Relaxed point defects in LaRuIrSi2 (I-4m2)

Each is one defect in a periodic cell, named by the atoms that it adds and removes. Nearby atoms may have rearranged, and its site needn't be the most stable one. Unless it was free, the lattice is the bulk crystal's, which may come from another functional.

One La vacancy (Ir10La9Ru10Si20), relaxed in r2SCAN:
49
Lattice="-8.3642 4.1821 0 -6.2732 -6.2732 -5.0757 -10.4553 -6.2732 5.0757" pbc="T T T"
Si -12.562 -4.158 -3.722
Si -8.35 -4.203 -3.717
Ir -12.541 -6.267 -2.555
Ru -10.453 -8.367 -2.541
Ir -16.732 -6.267 -2.54
Ir -8.357 -6.275 -2.535
Ru -14.636 -4.168 -2.547
Ru -10.457 -4.183 -2.55
Ru -6.272 -4.198 -2.544
Ir -12.554 -2.091 -2.535
Ir -8.368 -2.096 -2.548
Ru -10.462 0.004 -2.539
Si -14.66 -10.468 -1.359
Si -18.819 -6.271 -1.37
Si -14.634 -6.259 -1.4
Si -10.447 -6.273 -1.397
Si -14.637 -2.093 -1.393
Si -10.464 -2.095 -1.394
Si -6.273 -2.109 -1.396
Si -10.433 2.104 -1.365
La -20.92 -8.371 0.003
La -16.722 -8.37 0.006
La -12.561 -8.366 -0.008
La -16.716 -4.189 0.006
La -12.556 -4.187 -0.001
La -8.361 -4.177 -0.005
La -12.541 0.01 0.007
La -8.367 0.008 -0.004
La -4.171 0.004 -0.008
Si -14.652 -10.478 1.361
Si -18.818 -6.263 1.389
Si -14.621 -6.271 1.402
Si -10.454 -6.271 1.392
Si -14.651 -2.091 1.404
Si -10.459 -2.099 1.392
Si -6.274 -2.092 1.372
Si -10.442 2.11 1.361
Ir -14.626 -8.375 2.537
Ru -16.723 -6.272 2.546
Ru -12.529 -6.274 2.545
Ir -18.819 -4.175 2.534
Ir -10.457 -4.187 2.536
Ru -16.743 -2.09 2.544
Ru -8.363 -2.094 2.538
Ir -14.644 0.006 2.546
Ir -14.635 -4.182 2.558
Ru -12.551 -2.093 2.551
Si -16.751 -4.168 3.718
Si -12.522 -4.199 3.722

One Ru vacancy (Ir10La10Ru9Si20), relaxed in r2SCAN:
49
Lattice="-8.3642 4.1821 0 -6.2732 -6.2732 -5.0757 -10.4553 -6.2732 5.0757" pbc="T T T"
La -6.272 -6.24 -5.036
Si -12.534 -4.199 -3.703
Si -8.304 -4.183 -3.59
Ru -10.466 -8.379 -2.544
Ir -16.731 -6.279 -2.539
Ir -12.547 -6.28 -2.53
Ir -8.385 -6.301 -2.546
Ru -14.639 -4.186 -2.543
Ru -10.435 -4.199 -2.535
Ir -12.526 -2.114 -2.538
Ir -8.386 -2.068 -2.539
Ru -10.474 0.011 -2.532
Si -6.274 -2.143 -1.492
Si -14.64 -2.046 -1.498
Si -18.815 -6.278 -1.366
Si -14.646 -6.276 -1.371
Si -10.464 -6.293 -1.356
Si -10.456 -2.093 -1.351
Si -10.438 2.105 -1.349
La -20.91 -8.359 0.015
La -16.726 -8.389 0.038
La -12.553 -8.372 0.01
La -16.717 -4.176 -0.008
La -12.561 -4.181 -0.005
La -8.334 -4.184 -0.036
La -12.583 -0.004 -0.03
La -8.352 -0.007 -0.007
La -4.187 0.007 -0.006
Si -18.832 -6.254 1.367
Si -14.625 -6.256 1.373
Si -10.453 -6.271 1.356
Si -14.64 -2.082 1.394
Si -10.455 -2.085 1.355
Si -6.277 -2.102 1.384
Si -10.466 2.068 1.351
Si -14.7 -10.451 1.497
Ir -14.617 -8.337 2.545
Ru -16.729 -6.275 2.537
Ru -12.53 -6.261 2.544
Ir -18.819 -4.176 2.542
Ir -14.637 -4.177 2.547
Ir -10.451 -4.176 2.508
Ru -16.733 -2.088 2.543
Ru -12.545 -2.09 2.538
Ru -8.368 -2.093 2.536
Ir -14.645 -0.002 2.555
Si -16.734 -4.181 3.705
Si -12.527 -4.177 3.694
Si -8.384 -4.18 3.693

One Ir vacancy (Ir9La10Ru10Si20), relaxed in r2SCAN:
49
Lattice="-8.3642 4.1821 0 -6.2732 -6.2732 -5.0757 -10.4553 -6.2732 5.0757" pbc="T T T"
Si -12.536 -4.184 -3.7
Si -8.373 -4.179 -3.721
Ru -6.263 -4.179 -2.574
Ru -10.42 -8.321 -2.525
Ir -16.755 -6.254 -2.545
Ir -12.547 -6.274 -2.525
Ir -8.355 -6.254 -2.541
Ru -14.637 -4.173 -2.546
Ru -10.452 -4.176 -2.537
Ir -12.539 -2.091 -2.538
Ir -8.369 -2.096 -2.543
Ru -10.46 -0.007 -2.498
Si -18.918 -6.271 -1.535
Si -14.655 -6.245 -1.373
Si -14.633 -2.075 -1.403
Si -10.453 -2.1 -1.351
Si -6.27 -2.105 -1.416
Si -10.442 -6.237 -1.348
Si -10.457 2.089 -1.349
La -16.727 -8.368 -0.021
La -12.547 -8.406 -0.047
La -20.914 -8.33 -0.046
La -16.721 -4.184 0.004
La -12.565 -4.168 0.01
La -8.313 -4.174 0.038
La -12.592 0.005 0.039
La -8.34 -0.01 0.009
La -4.203 -0.012 0.01
Si -10.483 -6.288 1.346
Si -10.456 -2.089 1.345
Si -10.438 2.113 1.348
Si -14.607 -10.457 1.386
Si -18.844 -6.279 1.388
Si -14.631 -6.27 1.372
Si -6.268 -2.181 1.566
Si -14.638 -1.997 1.554
Ir -14.628 -8.365 2.529
Ru -16.731 -6.28 2.524
Ru -12.548 -6.282 2.534
Ir -18.838 -4.195 2.537
Ir -14.637 -4.178 2.544
Ir -10.432 -4.195 2.527
Ru -16.763 -2.136 2.534
Ru -12.513 -2.127 2.541
Ru -8.398 -2.056 2.542
Si -8.262 -4.189 3.526
Si -16.742 -4.213 3.708
Si -12.531 -4.213 3.709
La -10.439 -6.259 5.063

One Si vacancy (Ir10La10Ru10Si19), relaxed in r2SCAN:
49
Lattice="-8.3642 4.1821 0 -6.2732 -6.2732 -5.0757 -10.4553 -6.2732 5.0757" pbc="T T T"
La -14.642 -2.093 -5.016
Si -16.749 -4.215 -3.654
Si -12.552 -4.194 -3.632
Si -8.366 -4.179 -3.622
Ir -8.368 -6.293 -2.572
Ir -12.541 -2.086 -2.57
Ru -10.471 -8.41 -2.515
Ir -16.76 -6.306 -2.523
Ir -12.532 -6.302 -2.522
Ru -14.649 -4.174 -2.548
Ru -10.46 -4.191 -2.491
Ru -6.272 -4.203 -2.537
Ir -8.384 -2.072 -2.508
Ru -10.441 0.021 -2.509
Si -14.662 -10.451 -1.354
Si -14.652 -6.283 -1.416
Si -10.437 -6.305 -1.38
Si -10.477 -2.082 -1.368
Si -6.275 -2.095 -1.39
Si -10.438 2.105 -1.355
Si -18.818 -6.291 -1.307
La -12.613 -4.141 -0.055
La -12.609 -0.067 -0.052
La -12.56 -8.356 0.023
La -8.309 -4.247 -0.049
La -16.671 -4.137 -0.044
La -20.939 -8.37 0.06
La -16.726 -8.399 0.069
La -8.368 0.025 0.065
La -4.153 -0.011 0.064
Si -14.632 -10.44 1.443
Si -18.808 -6.259 1.378
Si -14.636 -6.263 1.396
Si -10.455 -6.273 1.367
Si -10.471 -2.109 1.366
Si -6.279 -2.122 1.386
Si -14.643 -2.099 1.501
Ru -12.538 -6.267 2.545
Ir -18.808 -4.175 2.546
Ir -10.46 -4.187 2.528
Ru -8.375 -2.109 2.531
Ir -14.621 -8.345 2.569
Ru -16.726 -6.269 2.553
Ir -14.639 -4.202 2.604
Ru -16.746 -2.097 2.595
Ru -12.544 -2.102 2.596
Ir -14.644 0.001 2.608
Si -16.74 -4.198 3.736
Si -12.532 -4.196 3.727
